Relaxed surfaces of InAlTe2 (I4/mcm)

Miller indices refer to the conventional cell with roughly a = 8.3 Å, c = 6.8 Å. A slab's termination, or an adsorbate's site, needn't be the most stable one. Unless it was free, the lattice is the bulk crystal's, which may come from another functional.

A (110) slab (6 Al, 6 In and 12 Te atoms), relaxed in r2SCAN+rVV10 with the first 12 atoms held:
24
Lattice="6.7176 0 0 -3.3588 6.0065 0 0 0 32.3596" pbc="T T F"
Te 3.359 3.003 12.209
In 1.679 0 13.177
In 5.038 0 13.177
Te 0 3.003 14.144
Te 3.359 0.967 16.18
Al -1.679 3.003 16.18
Al 1.679 3.003 16.18
Te 3.359 5.039 16.18
Te 0 3.003 18.216
In 1.679 0 19.183
In 5.038 0 19.183
Te 3.359 3.003 20.15
In 5.038 0 7.618
Te 3.359 3.003 8.111
Al 1.71 2.974 10.146
Al 5.007 3.033 10.146
Te -0.028 0.983 10.186
Te 0.028 5.023 10.186
Te -0.028 0.983 22.173
Al 1.71 2.974 22.214
Al 5.007 3.033 22.214
Te 0.028 5.023 22.173
Te 3.359 3.003 24.248
In 5.038 0 24.741

A (110) slab (6 Al, 6 In and 12 Te atoms), relaxed in r2SCAN+rVV10 with the first 11 atoms held:
24
Lattice="6.7176 0 0 -3.3588 6.0065 0 0 0 31.3922" pbc="T T F"
Te 3.359 3.003 12.209
In 1.679 0 13.177
In 5.038 0 13.177
Te 0 3.003 14.144
Te 3.359 0.967 16.18
Al -1.679 3.003 16.18
Al 1.679 3.003 16.18
Te 3.359 5.039 16.18
Te 0 3.003 18.216
In 1.679 0 19.183
In 5.038 0 19.183
In 1.679 0 7.349
In 5.038 0 7.349
Te 3.359 3.003 8.067
Te 0 0.975 10.113
Te 0 5.031 10.113
Al 1.711 3.003 10.169
Al 5.007 3.003 10.169
Te 3.359 3.003 19.845
Te 0 0.967 21.921
Te 0 5.04 21.921
Al 1.699 3.003 21.958
Al 5.019 3.003 21.958
Te 3.359 3.003 23.929

A (100) slab (6 Al, 6 In and 12 Te atoms), relaxed in r2SCAN+rVV10 with the first 8 atoms held:
24
Lattice="6.7176 0 0 0 8.4945 0 0 0 25.7137" pbc="T T F"
Te 3.359 1.44 11.417
Te 0 7.055 11.417
Al 1.679 0 12.857
Al 5.038 0 12.857
In 1.679 4.247 12.857
In 5.038 4.247 12.857
Te 0 1.44 14.296
Te 3.359 7.055 14.296
Te 3.359 2.788 7.19
Te 0 5.706 7.19
Al 1.679 4.247 8.56
Al 5.038 4.247 8.56
In 1.679 0 8.806
In 5.038 0 8.806
Te 0 2.819 10.069
Te 3.359 5.676 10.069
Te 3.359 2.819 15.645
Te 0 5.676 15.645
In 1.679 0 16.908
In 5.038 0 16.908
Al 1.679 4.247 17.153
Al 5.038 4.247 17.153
Te 0 2.788 18.524
Te 3.359 5.706 18.524

A (310) slab (8 Al, 8 In and 16 Te atoms), relaxed in r2SCAN+rVV10 with the first 10 atoms held:
32
Lattice="6.7176 0 0 -3.3588 13.431 0 0 0 26.0406" pbc="T T F"
Al 1.679 4.029 11.677
Al 5.038 4.029 11.677
Te 0 10.312 12.542
Te 0 5.85 12.588
In 1.679 0 13.02
In 5.038 0 13.02
Te 3.359 3.119 13.498
Te 3.359 7.581 13.453
Al -1.679 9.402 14.363
Al 1.679 9.402 14.363
Te 3.359 13.058 7.017
In 1.677 2.44 7.944
In 5.041 2.44 7.944
Te 0 10.206 7.902
Al -1.678 12 8.755
Al 1.678 12 8.755
Te 3.359 0.406 9.76
Te 3.359 4.857 9.799
In -1.683 8.267 10.594
In 1.683 8.267 10.594
Te 3.359 11.209 10.636
Te 0 2.198 10.715
Te 0 2.267 15.013
Te 3.359 11.251 15.147
In 1.64 5.118 15.635
In 5.077 5.118 15.635
Te 0 13.01 15.929
Te 0 8.481 16.121
Al 1.671 1.355 16.943
Al 5.046 1.355 16.943
Te 3.359 3.224 17.782
Te 0 0.562 18.711
